Relaxed point defects in CoAl2 (Fd-3m)

Each is one defect in a periodic cell, named by the atoms that it adds and removes. Nearby atoms may have rearranged, and its site needn't be the most stable one. Unless it was free, the lattice is the bulk crystal's, which may come from another functional.

One interstitial Ne atom (Al64Co32Ne), relaxed in r2SCAN with the lattice free:
97
Lattice="0.0001 0.0002 -10.8255 10.8255 -0.0003 -0.0001 0.0003 -10.8255 0.0002" pbc="T T T"
Al 10.802 -10.803 -10.812
Al 2.683 -8.096 -10.812
Al 5.439 -5.44 -10.812
Al 8.146 -2.733 -10.812
Co 2.344 -10.464 -10.473
Co 0.33 -8.45 -10.493
Co 7.792 -5.086 -10.493
Co 5.778 -3.073 -10.473
Al 9.474 -6.768 -10.021
Al 4.06 -1.356 -9.806
Al 4.577 -9.474 -9.483
Al 8.916 -9.469 -9.477
Al 6.773 -7.327 -9.477
Al 1.349 -6.21 -9.477
Al 3.545 -4.062 -9.483
Al 10.032 -4.067 -9.477
Al 1.354 -1.871 -9.482
Al 6.768 -0.84 -9.483
Al 4.061 -6.768 -8.926
Al 9.474 -1.355 -8.926
Co 0.33 -10.484 -8.458
Co 2.365 -8.45 -8.458
Co 5.757 -5.086 -8.458
Co 7.792 -3.052 -8.459
Al 2.683 -10.803 -8.105
Al 10.824 -8.118 -8.127
Al 8.123 -5.418 -8.127
Al 5.439 -2.733 -8.105
Co 8.46 -7.782 -7.79
Co 10.487 -5.754 -7.79
Co 3.044 -2.373 -7.777
Co 5.078 -0.338 -7.777
Al 6.773 -9.469 -7.335
Al 1.349 -4.067 -7.335
Al 9.474 -10.013 -6.776
Al 4.061 -8.917 -6.777
Al 1.893 -6.768 -6.776
Al 6.229 -6.768 -6.776
Al 4.061 -4.619 -6.777
Al 9.474 -3.524 -6.776
Al 0.798 -1.355 -6.777
Al 7.324 -1.355 -6.777
Al 1.349 -9.468 -6.218
Al 6.773 -4.067 -6.218
Co 10.487 -7.781 -5.763
Co 8.46 -5.755 -5.763
Co 5.079 -2.373 -5.776
Co 3.043 -0.337 -5.777
Al 5.438 -10.803 -5.449
Al 8.123 -8.119 -5.426
Al 10.824 -5.417 -5.426
Al 2.684 -2.733 -5.448
Co 7.792 -10.485 -5.094
Co 5.757 -8.45 -5.095
Co 2.365 -5.086 -5.094
Co 0.331 -3.051 -5.094
Al 4.061 -6.768 -4.627
Al 9.474 -1.355 -4.627
Al 3.545 -9.474 -4.071
Al 10.032 -9.469 -4.076
Al 1.349 -7.326 -4.076
Al 6.773 -6.21 -4.076
Al 4.577 -4.062 -4.071
Al 8.916 -4.067 -4.076
Al 6.768 -1.871 -4.071
Al 1.354 -0.839 -4.071
Al 4.061 -1.356 -3.745
Al 9.474 -6.768 -3.532
Co 5.778 -10.465 -3.08
Co 7.792 -8.45 -3.06
Co 0.33 -5.086 -3.059
Co 2.346 -3.071 -3.079
Al 8.146 -10.803 -2.741
Al 5.439 -8.096 -2.742
Al 2.683 -5.44 -2.741
Al 10.802 -2.733 -2.742
Co 3.044 -7.768 -2.381
Co 5.078 -5.768 -2.381
Co 8.474 -2.373 -2.381
Co 10.474 -0.338 -2.382
Al 1.354 -9.474 -1.88
Al 6.768 -4.063 -1.88
Al 4.06 -9.799 -1.365
Al 9.474 -8.918 -1.364
Al 0.798 -6.768 -1.364
Al 7.324 -6.769 -1.364
Al 9.474 -4.619 -1.364
Al 4.062 -3.738 -1.364
Al 1.68 -1.355 -1.364
Ne 4.064 -1.355 -1.361
Al 6.444 -1.357 -1.365
Al 6.767 -9.475 -0.848
Al 1.355 -4.062 -0.848
Co 5.078 -7.769 -0.347
Co 3.043 -5.768 -0.346
Co 10.474 -2.373 -0.347
Co 8.473 -0.338 -0.346
